Relaxed structures: amorphous Si12Te88

A learned potential made each cell by melting and quenching, and DFT then relaxed it at 0 K.

A cell of the glass, with its volume free (Si12Te88), relaxed in r2SCAN+rVV10:
100
Lattice="15.4129 0 0 0 15.4129 0 0 0 15.4129" pbc="T T T"
Te 15.097 2.114 0.038
Te 9.832 0.716 0.059
Si 10.018 10.838 0.229
Te 2.984 7.045 0.465
Te 14.841 13.363 0.482
Si 11.029 2.885 0.821
Te 9.251 4.713 0.824
Te 14.889 7.678 1.037
Te 7.78 11.713 1.016
Te 2.04 10.854 1.122
Te 3.752 3.31 1.155
Te 4.257 14.841 1.226
Te 2.12 1.143 1.779
Te 6.952 7.363 1.82
Te 13.73 0.547 1.89
Te 12.237 7.242 1.919
Te 11.487 13.343 1.983
Te 11.726 10.523 2.073
Si 2.605 5.275 2.252
Si 4.552 7.833 2.283
Te 4.494 10.37 2.274
Te 8.359 0.289 2.557
Te 0.12 5.116 2.63
Si 9.029 13.248 2.62
Te 0.599 12.297 3.024
Te 12.084 2.648 3.086
Te 4.697 13.652 3.632
Te 9.266 4.82 4.104
Te 3.828 6.349 4.247
Te 14.485 10.193 4.322
Te 6.865 3.469 4.452
Te 12.566 6.303 4.52
Te 8.438 7.434 4.598
Te 8.573 11.674 4.621
Te 1.102 8.395 4.779
Te 6.306 0.095 4.983
Te 0.409 3.32 4.95
Te 3.065 2.669 5.442
Te 5.061 9.947 5.471
Te 11.858 12.654 5.587
Te 14.327 13.968 5.661
Te 2.381 0.032 5.877
Te 12.243 8.483 6.301
Te 3.018 11.597 6.508
Te 10.146 14.733 6.543
Si 8.38 12.946 6.789
Te 12.66 2.301 7.031
Te 6.331 4.303 7.012
Si 1.794 9.458 7.034
Te 10.787 4.752 7.144
Te 9.72 7.579 7.178
Te 0.269 5.261 7.428
Te 6.087 13.831 7.363
Te 5.72 9.007 7.998
Te 0.858 0.7 8.128
Te 0.239 12.923 8.05
Te 15.143 10.141 8.327
Te 11.747 11.179 8.269
Te 8.216 2.778 8.431
Si 13.912 3.828 8.561
Te 3.164 7.893 8.555
Te 8.772 11.206 8.616
Te 12.722 15.296 9.448
Te 12.094 5.27 9.552
Te 5.949 11.6 9.68
Te 9.964 0.04 9.778
Te 0.181 6.68 9.997
Te 6.628 1.14 10.131
Te 3.451 3.965 10.092
Te 7.552 5.664 10.113
Te 2.765 0.424 10.154
Te 14.831 2.731 10.661
Te 10.124 7.703 10.672
Te 2.399 13.133 10.688
Si 1.137 4.563 10.973
Te 11.666 10.002 11.044
Te 13.254 13.211 11.23
Te 7.507 8.418 11.27
Te 1.914 9.655 11.609
Te 9.398 11.681 11.942
Te 10.322 1.784 11.975
Te 6.742 13.296 12
Si 7.823 2.131 12.143
Si 7.552 4.454 12.348
Si 3.843 3.593 12.601
Te 4.245 9.637 13.119
Te 14.484 14.818 13.143
Te 4.264 1.165 13.184
Te 15.31 10.374 13.395
Te 1.51 13.438 13.386
Te 1.598 4.457 13.468
Te 9.726 5.1 13.465
Te 5.515 5.186 13.662
Te 14.088 7.876 13.784
Te 4.891 12.231 13.802
Te 10.923 12.612 14.099
Te 6.945 1.235 14.359
Te 12.742 3.409 14.434
Te 7.256 8.162 14.355
Te 9.944 8.532 14.623

A cell of the glass, with its volume free (Si12Te88), relaxed in r2SCAN+rVV10:
100
Lattice="15.3493 0 0 0 15.3493 0 0 0 15.3493" pbc="T T T"
Te 5.562 4.859 0.249
Si 5.599 9.633 0.4
Te 0.353 6.752 0.47
Te 6.347 12.061 0.54
Si 10.092 5.201 0.56
Te 14.036 1.171 0.655
Te 5.9 0.658 1.141
Si 6.994 2.957 1.142
Te 13.639 10.569 1.436
Te 1.151 13.572 1.448
Te 10.807 14.34 1.392
Te 12.364 4.587 1.534
Te 13.272 7.698 1.556
Te 9.811 8.901 1.823
Te 2.713 7.637 1.906
Te 2.403 3.566 2.364
Te 8.735 6.34 2.388
Te 5.618 8.541 2.713
Te 8.843 12.795 2.975
Te 0.28 5.099 3.116
Te 0.454 10.713 3.122
Te 2.237 0.015 3.29
Te 12.716 13.841 3.411
Te 7.247 3.583 3.59
Te 4.696 4.956 3.551
Te 4.833 11.067 3.779
Te 6.698 15.121 3.902
Te 9.97 1.415 4.635
Te 14.024 1.259 4.703
Te 10.858 12.331 4.804
Te 4.244 14.135 4.79
Te 14.399 9.211 5.012
Te 7.222 11.151 5.149
Te 12.339 4.925 5.35
Te 10.131 8.843 5.649
Si 12.015 2.503 5.662
Te 15.25 3.596 5.765
Te 2.405 2.203 5.903
Te 3.68 4.85 6.242
Te 0.396 12.917 6.171
Te 4.985 7.634 6.302
Te 1.413 8.799 6.407
Te 9.053 6.457 6.493
Te 8.632 2.651 6.727
Te 12.125 8.323 7.578
Te 13.186 10.866 7.576
Si 1.513 11.089 7.586
Si 7.013 7.209 7.725
Te 5.309 1.519 7.834
Te 6.859 14.435 7.811
Te 9.167 12.279 7.942
Te 14.967 6.558 8.03
Te 3.977 11.591 7.986
Te 10.914 14.621 8.126
Te 12.362 1.955 8.176
Si 8.795 0.639 8.269
Te 15.158 14.527 8.348
Te 2.34 0.381 8.567
Te 6.772 5.007 8.948
Te 2.078 5.514 8.988
Te 3.442 7.894 9.14
Te 7.007 9.176 9.284
Te 10.772 3.814 9.762
Te 13.72 4.698 9.868
Te 0.718 11.082 10.024
Te 12.536 11.662 10.284
Si 3.077 12.068 10.332
Te 5.76 1.633 10.587
Te 8.672 1.754 10.595
Te 9.324 8.42 10.578
Te 9.732 11.596 10.602
Te 3.122 14.484 11.017
Te 8.43 5.66 11.142
Te 13.086 8.679 11.124
Te 2.035 8.576 11.603
Te 6.639 12.512 11.735
Te 1.593 2.809 11.822
Te 4.31 4.744 11.806
Te 14.47 1.413 11.917
Te 4.347 10.622 12.01
Te 14.106 6.142 12.17
Te 10.974 14.934 12.728
Te 3.449 6.927 13.399
Te 0.387 11.514 13.465
Te 5.385 1.268 13.624
Te 13.298 13.224 13.562
Te 13.814 9.489 13.711
Te 10.469 6.715 13.84
Te 10.147 10.962 13.913
Si 7.911 12.278 13.885
Si 14.793 15.263 13.934
Si 4.224 3.435 13.983
Te 6.804 8.331 13.963
Te 1.877 14.508 14.249
Te 13.249 3.399 14.428
Te 8.753 14.684 14.356
Te 1.765 3.429 14.591
Si 9.187 8.748 14.742
Te 9.223 2.893 15.302
Te 3.08 9.689 15.337

A cell of the glass, with its volume free (Si12Te88), relaxed in r2SCAN+rVV10:
100
Lattice="15.4087 0 0 0 15.4087 0 0 0 15.4087" pbc="T T T"
Te 1.042 14.557 0.274
Te 4.049 11.988 0.396
Te 12.992 8.908 0.486
Te 15.263 11.893 0.538
Te 5.99 13.848 0.477
Te 11.967 14.347 0.569
Te 3.007 4.756 0.672
Te 10.151 2.325 0.932
Te 1.315 2.52 1.075
Te 10.888 11.902 1.101
Te 4.479 7.726 1.232
Te 7.909 10.019 1.236
Te 13.329 4.885 1.258
Te 5.142 1.431 2.222
Te 7.837 4.774 2.495
Te 13.666 1.312 2.616
Te 7.545 13.085 2.896
Si 2.711 1.652 2.995
Te 9.776 6.648 3.105
Te 4.149 10.887 3.054
Te 0.262 11.376 3.183
Te 5.646 6.204 3.383
Te 2.546 7.525 3.46
Te 1.914 14.69 3.585
Te 13.485 7.811 3.95
Te 10.966 14.826 4.042
Te 11.528 9.886 4.173
Si 14.922 15.203 4.237
Te 0.163 4.676 4.294
Te 5.221 13.106 4.347
Te 8.804 1.208 4.477
Te 13.771 12.96 4.486
Si 13.879 2.844 4.641
Te 11.599 3.942 4.872
Te 5.46 1.477 5.04
Te 3.012 3.085 5.052
Te 9.591 12.573 5.058
Te 7.708 9.404 5.196
Si 8.849 7.146 5.407
Te 3.446 9.121 5.594
Si 12.703 6.097 5.66
Te 7.184 5.283 6.129
Te 14.632 1.139 6.355
Si 5.766 8.78 6.677
Si 11.908 9.72 6.653
Te 8.747 0.071 7.117
Te 14.711 5.516 7.11
Te 14.398 9.616 7.081
Te 10.865 7.255 7.212
Te 10.87 11.723 7.835
Si 6.057 6.775 7.887
Te 2.717 11.665 8.041
Te 3.58 14.325 8.027
Te 7.556 2.243 8.274
Te 11.644 2.275 8.448
Te 5.529 10.577 8.392
Te 3.902 2.536 8.539
Te 3.657 6.468 8.66
Te 9.66 4.031 9.069
Te 13.469 7.014 9.339
Te 8.614 9.297 9.357
Te 1.588 1.452 9.522
Si 14.412 10.542 9.458
Te 0.381 12.659 9.547
Te 5.915 14.174 9.498
Te 7.567 6.789 9.934
Te 9.529 14.265 10.058
Te 13.634 15.056 10.135
Te 0.089 3.663 10.318
Te 12.071 10.919 10.3
Si 11.272 0.653 10.354
Te 4.168 8.615 10.441
Te 5.648 2.898 10.728
Te 0.176 8.83 10.889
Te 12.482 5.357 11.338
Te 8.462 10.5 11.872
Te 3.549 4.379 11.955
Te 5.255 13.568 12.102
Te 1.272 11.069 12.326
Te 5.758 10.822 12.42
Te 8.27 0.136 12.495
Te 10.73 7.198 12.48
Te 10.598 1.71 12.57
Si 14.17 15.205 12.616
Te 1.212 14.725 12.926
Te 0.552 3.407 13.016
Te 3.15 7.315 12.953
Te 12.223 9.376 13.246
Te 12.569 13.432 13.403
Te 13.563 2.049 13.65
Te 6.152 7.442 14.036
Si 4.482 3.758 14.236
Te 6.904 4.538 14.159
Te 4.55 1.274 14.448
Te 1.866 9.369 14.489
Te 8.617 12.074 14.861
Te 7.564 1.67 15.005
Te 11.064 4.569 15.03
Te 8.753 7.885 15.141
Te 14.762 6.833 15.354

A cell of the glass, with its volume free (Si12Te88), relaxed in r2SCAN+rVV10:
100
Lattice="15.4644 0 0 0 15.4644 0 0 0 15.4644" pbc="T T T"
Te 4.234 1.356 0.188
Te 9.928 6.36 0.232
Si 11.367 4.283 0.375
Te 14.469 12.575 0.787
Te 5.95 3.609 0.948
Te 0.535 7.998 0.908
Te 4.719 7.355 1.132
Te 7.171 11.371 1.261
Te 9.968 2.459 1.522
Te 13.587 4.779 1.49
Te 1.481 13.346 1.806
Te 10.759 13.739 1.874
Te 1.941 4.252 2.037
Te 13.851 1.038 2.132
Si 4.327 5.084 2.163
Te 10.846 9.88 2.215
Si 13.217 14.048 2.377
Te 7.143 15.407 2.505
Te 10.546 7.123 2.895
Te 14.334 9.043 2.915
Te 3.264 8.669 3.057
Si 8.535 10.281 3.096
Si 6.749 13.019 3.104
Si 11.691 1.666 3.249
Te 4.291 12.937 3.784
Te 7.559 8.055 3.927
Te 9.27 4.33 4.188
Te 5.333 4.59 4.389
Te 10.677 15.127 4.423
Te 0.77 12.567 4.692
Te 5.356 9.533 4.805
Te 12.066 3.539 4.868
Te 8.294 12.082 4.894
Te 13.565 13.634 4.879
Te 14.636 6.712 4.966
Te 2.538 0.708 5.09
Te 0.432 9.779 5.12
Te 14.869 2.51 5.21
Te 6.92 0.421 5.297
Si 4.612 14.806 5.448
Te 10.529 8.373 5.969
Te 3.957 6.07 6.329
Te 9.073 5.849 6.58
Te 0.265 4.657 6.701
Te 12.709 10.541 6.658
Te 12.763 7.617 7.531
Te 2.71 1.817 7.627
Te 4.537 13.637 7.718
Te 11.36 4.945 8.041
Te 2.251 10.309 7.988
Te 5.453 4.636 8.136
Te 6.76 10.872 8.239
Te 0.429 13.865 8.311
Te 11.482 0.103 8.467
Te 8.861 14.025 8.515
Te 6.874 0.619 8.598
Te 14.085 1.472 8.642
Te 10.867 11.337 8.578
Te 8.69 2.799 8.738
Si 2.654 15.016 8.717
Te 8.05 8.588 9.028
Te 14.457 4.427 9.28
Te 2.249 7.823 9.278
Si 1.027 11.808 9.664
Te 15.043 7.364 9.845
Te 5.713 7.453 10.028
Te 12.699 12.907 10.044
Te 11.458 7.257 10.206
Te 3.634 4.185 10.29
Te 10.404 1.753 10.607
Te 14.434 10.704 10.708
Te 6.23 11.675 10.88
Te 3.049 15.276 11.175
Te 14.878 1.577 11.324
Te 2.708 12.484 11.476
Te 8.645 14.516 11.596
Te 5.907 3.168 11.716
Si 5.611 9.306 11.733
Te 11.5 9.299 12.24
Te 14.632 14.451 12.229
Te 8.674 6.873 12.406
Te 3.174 9.267 12.507
Te 8.853 11.926 12.56
Te 8.67 2.624 13.165
Te 2.845 4.764 13.436
Te 6.583 5.219 13.438
Te 0.226 5.758 13.381
Te 12.2 3.552 13.541
Te 12.128 15.158 13.5
Te 7.248 8.865 13.67
Te 9.06 0.128 14.249
Te 15.383 9.64 14.238
Te 12.97 8.153 14.257
Te 11.385 12.618 14.265
Te 4.738 12.971 14.489
Te 0.334 1.847 14.664
Si 14.42 4 14.68
Te 2.4 14.492 14.702
Te 3.755 10.469 14.999
Si 2.428 3.084 15.297

A cell of the glass, with its volume free (Si12Te88), relaxed in r2SCAN+rVV10:
100
Lattice="15.4088 0 0 0 15.4088 0 0 0 15.4088" pbc="T T T"
Te 12.373 4 0.076
Te 9.481 4.445 0.124
Te 6.435 4.876 0.238
Te 14.874 8.482 0.216
Te 10.07 0.482 0.265
Te 5.745 8.542 0.445
Si 14.848 11.002 0.56
Te 4.33 12.661 0.729
Te 0.615 4.529 1.116
Te 10.203 8.386 1.089
Te 12.41 11.264 1.118
Si 1.876 13.057 1.147
Te 6.276 1.997 1.284
Te 3.29 8.433 2.016
Te 6.981 14.674 1.975
Te 1.937 15.37 2.239
Te 9.226 2.648 2.284
Te 13.012 13.627 2.507
Te 10.298 14.255 2.614
Te 0.664 11.498 2.709
Te 13.582 3.036 2.764
Te 9.386 10.959 2.957
Te 3.114 3.434 3.38
Te 8.118 8.418 3.538
Te 5.187 11.169 3.749
Te 0.484 6.463 3.858
Te 12.297 8.363 3.856
Te 7.908 4.657 3.967
Te 13.178 5.66 4.354
Te 6.369 13.636 4.514
Te 2.08 14.364 4.832
Si 1.337 4.309 4.945
Si 10.145 7.809 5.076
Te 9.128 12.511 5.277
Te 14.779 2.755 5.39
Te 4.415 2.03 5.465
Te 10.045 5.309 5.589
Te 6.367 9.468 5.598
Te 2.36 10.65 5.788
Te 14.869 13.803 5.774
Te 8.011 1.574 5.952
Te 10.798 1.552 6.088
Te 11.814 11.405 6.112
Te 14.891 10.513 6.396
Te 4.863 4.353 6.871
Te 2.183 4.867 7.316
Te 3.441 8.595 7.32
Te 10.177 8.994 7.29
Te 3.871 13.143 7.393
Te 1.658 1.121 7.555
Te 14.824 7.965 7.641
Te 7.75 14.918 7.868
Te 7.883 7.339 8.126
Te 5.128 0.069 8.466
Te 11.439 12.811 8.511
Te 15.253 14.588 8.469
Te 7.265 11.543 8.738
Te 11.112 1.175 8.792
Si 1.477 8.704 8.937
Te 13.654 4.245 9.071
Te 11.143 5.426 9.203
Te 7.497 3.33 9.601
Te 3.887 11.609 9.743
Si 10.027 3.221 9.775
Te 4.679 6.605 9.792
Si 7.576 9.227 9.778
Si 9.514 11.837 9.841
Te 1.41 2.714 9.876
Te 1.21 11.03 9.998
Te 13.302 10.13 10.307
Te 2.035 6.88 10.633
Te 9.811 9.576 10.916
Te 13.436 2.695 11.358
Te 13.737 7.595 11.438
Te 5.756 8.679 11.445
Te 9.719 13.782 11.448
Te 0.585 0.53 11.545
Te 4.028 3.407 11.456
Te 3.111 14.783 11.881
Si 7.694 2.644 12.037
Te 10.224 2.655 12.256
Te 13.5 12.056 12.272
Te 15.272 4.476 12.644
Te 6.689 0.455 12.735
Si 4.305 1.33 12.925
Te 6.411 4.721 12.876
Te 6.242 11.583 12.922
Te 9.564 6.546 12.959
Te 2.679 9.66 13.447
Te 10.976 12.335 13.475
Te 12.12 7.532 13.685
Te 8.525 9.029 14.363
Te 0.417 2.483 14.527
Te 2.305 5.752 14.506
Te 0.446 12.812 14.468
Si 4.671 10.567 14.694
Te 7.951 11.966 15.081
Te 12.777 1.272 15.161
Te 3.702 1.859 15.321
Si 1.971 8.131 15.321

A cell of the glass, with its volume free (Si12Te88), relaxed in r2SCAN+rVV10:
100
Lattice="15.3771 0 0 0 15.3771 0 0 0 15.3771" pbc="T T T"
Te 8.455 10.518 0.035
Te 2.612 6.73 0.281
Te 6.788 14.95 0.27
Te 1.816 11.676 0.508
Te 13.821 6.909 0.912
Te 4.118 10.101 0.928
Te 10.493 8.94 1.004
Te 11.368 0.676 1.291
Si 12.981 4.54 1.273
Si 10.674 4.707 1.724
Te 6.97 6.869 1.827
Te 4.663 3.32 1.888
Si 0.727 6.586 1.979
Te 14.98 15.025 2.084
Te 1.986 2.548 2.296
Te 14.052 11.159 2.26
Te 9.561 2.55 2.487
Te 11.446 12.034 2.648
Si 9.077 7.886 2.822
Te 5.57 11.449 2.835
Te 8.616 13.404 2.803
Te 1.86 13.884 3.037
Si 10.907 14.463 3.208
Si 0.721 4.573 3.288
Te 5.924 0.591 3.485
Te 13.78 3.59 3.471
Te 1.277 8.559 3.468
Te 10.748 6.212 3.781
Te 5.129 7.599 3.837
Te 7.653 4.589 4.49
Te 4.772 4.914 4.582
Te 8.418 9.516 4.624
Te 3.67 11.432 4.839
Te 1.914 0.628 5.025
Te 14.389 8.451 5.111
Te 7.149 13.919 5.07
Te 11.07 10.021 5.176
Te 11.218 0.25 5.351
Te 1.629 4.833 5.584
Te 4.656 1.557 5.726
Te 13.617 13.75 5.831
Te 7.762 2.446 6.294
Te 0.449 11.879 6.306
Te 9.889 12.935 6.934
Te 2.277 13.812 7.085
Te 14.388 2.331 7.169
Te 11.547 8.107 7.204
Te 2.78 8.551 7.167
Te 5.096 10.352 7.226
Te 0.112 7.019 7.34
Te 11.539 3.2 7.696
Si 14.059 15.324 7.825
Te 7.25 8.302 8.229
Te 5.658 5.926 8.263
Te 3.099 2.818 8.378
Te 6.323 14.66 8.416
Te 8.674 3.599 8.631
Te 9.091 14.988 8.615
Te 9.054 11.006 8.805
Si 3.499 6.993 9.077
Te 11.7 10.022 9.204
Te 0.714 14.732 9.271
Te 1.795 5.145 9.574
Te 14.715 8.821 9.567
Te 0.491 11.405 9.714
Te 12.351 15.116 9.729
Si 12.171 2.274 9.967
Te 11.775 6.146 10.222
Te 5.793 9.768 10.24
Te 9.041 6.663 10.489
Te 14.334 3.271 10.828
Si 6.262 14.466 10.891
Te 3.457 2.025 11.02
Te 5.473 4.054 11.093
Te 3.341 8.188 11.278
Te 3.774 14.315 11.303
Te 9.421 9.101 11.833
Te 7.519 1.026 11.914
Te 0.749 6.966 11.927
Te 10.685 2.747 11.978
Te 7.431 12.563 12.076
Te 11.277 12.164 12.169
Te 4.127 11.637 12.283
Te 1.334 11.352 12.355
Si 12.794 3.941 12.74
Te 14.633 14.779 12.794
Te 12.551 6.469 12.854
Si 8.144 14.533 13.504
Te 5.704 5.043 13.592
Te 7.269 8.794 13.646
Te 1.682 4.999 13.746
Te 12.879 10.642 13.799
Te 10.572 14.105 14.154
Te 1.017 0.428 14.547
Te 4.951 1.506 14.76
Te 13.637 2.88 14.875
Te 7.513 3.441 15.044
Te 3.146 14.109 15.068
Te 9.339 5.679 15.178
Te 14.112 12.771 15.268
